Relaxed surfaces of PrPtSb (P63mc)

Miller indices refer to the conventional cell with roughly a = 4.6 Å, c = 8.0 Å. A slab's termination, or an adsorbate's site, needn't be the most stable one. Unless it was free, the lattice is the bulk crystal's, which may come from another functional.

A (10-12) slab (10 Pr, 10 Pt and 10 Sb atoms), relaxed in r2SCAN with the first 8 atoms held:
30
Lattice="4.5489 0 0 0 11.457 0 0 0 28.1942" pbc="T T F"
Pt 2.274 0.186 11.834
Sb 2.274 9.583 13.5
Pt 0 4.108 13.741
Pr 0 0.591 14.027
Pr 2.274 6.319 14.027
Sb 2.274 2.951 14.453
Pt 0 8.934 14.694
Sb 0 6.873 16.36
Sb 2.274 3.754 7.76
Pr 2.274 0.531 8.322
Pr 0 6.056 8.436
Sb 2.274 8.498 8.527
Pt 0 10.025 8.781
Pt 0 2.798 8.967
Sb 0 0.68 10.569
Pt 2.274 6.785 10.679
Pr 2.274 3.29 11.092
Pr 0 8.877 11.353
Sb 0 5.668 11.622
Pt 2.274 1.33 16.527
Pr 0 3.635 16.99
Pr 2.274 9.297 16.963
Sb 0 0.227 17.246
Pt 2.274 6.086 17.56
Pt 0 10.086 19.316
Pr 2.274 1.031 19.567
Pr 0 6.876 19.683
Pt 0 3.217 19.767
Sb 2.274 4.494 19.773
Sb 2.274 9.145 20.318

A (10-12) slab (20 Pr, 20 Pt and 20 Sb atoms), relaxed in r2SCAN with the first 24 atoms held:
60
Lattice="9.0977 0 0 0 11.457 0 0 0 29.8602" pbc="T T F"
Sb 2.274 9.583 12.306
Sb 6.823 9.583 12.306
Pt 0 4.108 12.547
Pt 4.549 4.108 12.547
Pr 0 0.591 12.832
Pr 4.549 0.591 12.832
Pr 2.274 6.319 12.832
Pr 6.823 6.319 12.832
Sb 2.274 2.951 13.259
Sb 6.823 2.951 13.259
Pt 0 8.934 13.5
Pt 4.549 8.934 13.5
Sb 0 6.873 15.166
Sb 4.549 6.873 15.166
Pt 2.274 1.399 15.407
Pt 6.823 1.399 15.407
Pr 0 3.61 15.693
Pr 4.549 3.61 15.693
Pr 2.274 9.339 15.693
Pr 6.823 9.339 15.693
Sb 0 0.242 16.119
Sb 4.549 0.242 16.119
Pt 2.274 6.225 16.36
Pt 6.823 6.225 16.36
Pt 9.067 3.48 8.886
Sb 9.09 0.839 9.238
Sb 4.532 0.814 9.343
Pt 2.284 6.733 10.008
Pr 0.169 9.192 10.009
Pr 6.622 3.11 10.143
Pr 2.466 3.23 10.122
Pr 4.393 9.137 10.056
Sb 4.7 5.738 10.207
Sb 8.968 5.769 10.164
Pt 6.864 7.553 10.388
Pt 6.856 0.108 10.597
Pt 2.224 0.164 10.615
Sb 2.275 4.164 18.046
Sb 6.823 4.158 18.025
Pt 4.551 10.138 18.261
Pt 9.096 10.141 18.263
Pr 2.275 0.955 18.605
Pr 0.028 6.597 18.577
Pr 4.521 6.596 18.578
Pr 6.824 0.951 18.66
Sb 6.824 8.951 18.862
Sb 2.275 9.045 18.996
Pt 4.565 3.402 19.256
Pt 9.082 3.405 19.257
Pt 6.824 7.421 20.986
Pt 2.275 7.445 21.056
Sb 0.234 1.518 21.229
Sb 4.316 1.518 21.229
Pr 4.666 9.631 21.208
Pr 8.981 9.631 21.208
Pr 6.823 3.98 21.326
Pr 2.276 4.129 21.351
Pt 6.824 0.803 21.519
Sb 4.564 6.322 21.911
Sb 9.084 6.319 21.908

A (11-24) slab (14 Pr, 14 Pt and 14 Sb atoms), relaxed in r2SCAN with the first 18 atoms held:
42
Lattice="7.8789 0 0 0 12.327 0 0 0 25.0265" pbc="T T F"
Sb 2.626 0.776 10.849
Sb 5.253 6.939 10.849
Pr 3.939 3.906 10.903
Pr 3.939 10.07 10.903
Pt 5.253 1.012 11.108
Pt 2.626 7.175 11.108
Pr 0 2.228 12.438
Sb 1.313 5.261 12.384
Pr 0 8.391 12.438
Sb 6.566 11.424 12.384
Pt 6.566 5.497 12.642
Pt 1.313 11.66 12.642
Sb 5.253 3.582 13.919
Sb 2.626 9.746 13.919
Pr 3.939 0.549 13.972
Pr 3.939 6.713 13.972
Pt 2.626 3.818 14.177
Pt 5.253 9.982 14.177
Sb 2.799 4.349 7.625
Sb 5.08 10.512 7.625
Pr 4.099 1.376 8.047
Pr 3.78 7.54 8.047
Pt 5.273 4.985 8.799
Pt 2.606 11.149 8.799
Sb 6.717 2.624 9.241
Sb 1.162 8.788 9.241
Pr 0.301 5.626 9.368
Pr 7.577 11.789 9.368
Pt 1.524 2.739 9.451
Pt 6.355 8.903 9.451
Pr 7.773 5.171 15.494
Pr 0.106 11.334 15.494
Sb 1.128 2.08 15.622
Sb 6.751 8.243 15.622
Pt 6.378 2.1 15.731
Pt 1.501 8.263 15.731
Pt 2.856 0.413 16.681
Pt 5.023 6.577 16.681
Pr 3.899 3.309 16.867
Pr 3.98 9.472 16.867
Sb 5.409 0.076 17.158
Sb 2.47 6.24 17.158

A (10-13) slab (20 Pr, 20 Pt and 20 Sb atoms), relaxed in r2SCAN with the first 20 atoms held:
60
Lattice="9.0977 0 0 2.2744 14.4519 0 0 0 26.9347" pbc="T T F"
Pr 2.274 7.985 12.315
Pr 6.823 7.985 12.315
Pt 2.274 4.801 12.353
Pt 6.823 4.801 12.353
Pt 2.274 11.49 12.731
Pt 6.823 11.49 12.731
Sb 4.549 10.214 13.2
Sb 9.098 10.214 13.2
Pr 4.549 13.601 13.448
Pr 9.098 13.601 13.448
Sb 2.274 2.452 13.578
Sb 6.823 2.452 13.578
Pt 4.549 1.579 14.62
Pt 9.098 1.579 14.62
Pr 4.549 4.764 14.582
Pr 9.098 4.764 14.582
Pt 4.549 8.268 14.998
Pt 9.098 8.268 14.998
Sb 2.274 6.993 15.468
Sb 6.823 6.993 15.468
Pr 9.1 0.381 8.092
Sb 2.372 2.374 8.556
Sb 6.726 2.368 8.563
Sb 6.822 8.937 8.934
Sb 2.271 8.978 8.86
Pt 2.272 11.692 8.86
Pt 9.102 3.693 9.028
Pr 2.235 5.778 8.982
Pr 6.865 5.752 8.995
Pt 4.542 3.94 9.12
Pt 4.513 7.939 10.048
Pt 9.126 7.927 10.058
Pr 4.72 11.032 10.158
Pr 8.921 11.032 10.157
Pt 2.209 0.275 10.336
Pt 6.886 0.268 10.337
Sb 6.821 13.434 10.809
Sb 2.274 13.35 10.894
Sb 9.102 5.542 11.24
Pr 4.55 2.145 11.281
Sb 4.546 5.588 11.257
Pr 9.096 2.189 11.369
Pr 6.825 10.406 15.682
Pr 2.271 10.488 15.734
Sb 6.825 13.758 15.949
Sb 2.273 13.748 16.132
Pr 2.241 1.68 16.787
Pr 6.858 1.69 16.79
Pt 4.628 12.649 16.881
Pt 9.019 12.65 16.885
Pt 6.816 5.021 17.199
Pt 2.285 5.063 17.236
Sb 4.539 3.715 17.786
Sb 9.109 3.761 17.814
Pr 4.607 7.099 17.814
Pr 9.042 7.116 17.812
Sb 4.302 10.329 18.24
Sb 9.346 10.339 18.257
Pt 6.824 9.488 18.502
Pr 6.82 12.283 18.86

A (0001) slab (8 Pr, 8 Pt and 8 Sb atoms), relaxed in r2SCAN with the first 10 atoms held:
24
Lattice="4.5489 0 0 0 7.8789 0 0 0 32.1955" pbc="T T F"
Sb 0 2.626 13.946
Sb 2.274 6.566 13.946
Pt 2.274 1.313 14.296
Pt 0 5.253 14.296
Pr 0 0 16.098
Pr 2.274 3.939 16.098
Sb 2.274 1.313 18.105
Sb 0 5.253 18.105
Pt 0 2.626 18.455
Pt 2.274 6.566 18.455
Pr 0 7.772 8.289
Sb 2.274 1.492 9.573
Sb 0 5.145 9.765
Pt 2.274 6.663 10.096
Pt 0 2.543 10.191
Pr 2.274 3.975 11.903
Pr 0 7.864 11.962
Pr 0 0.049 20.329
Pr 2.274 3.904 20.31
Pt 2.274 1.422 22.239
Pt 0 5.171 22.307
Sb 2.274 6.678 22.384
Sb 0 2.466 22.802
Pr 2.274 4.124 24.038
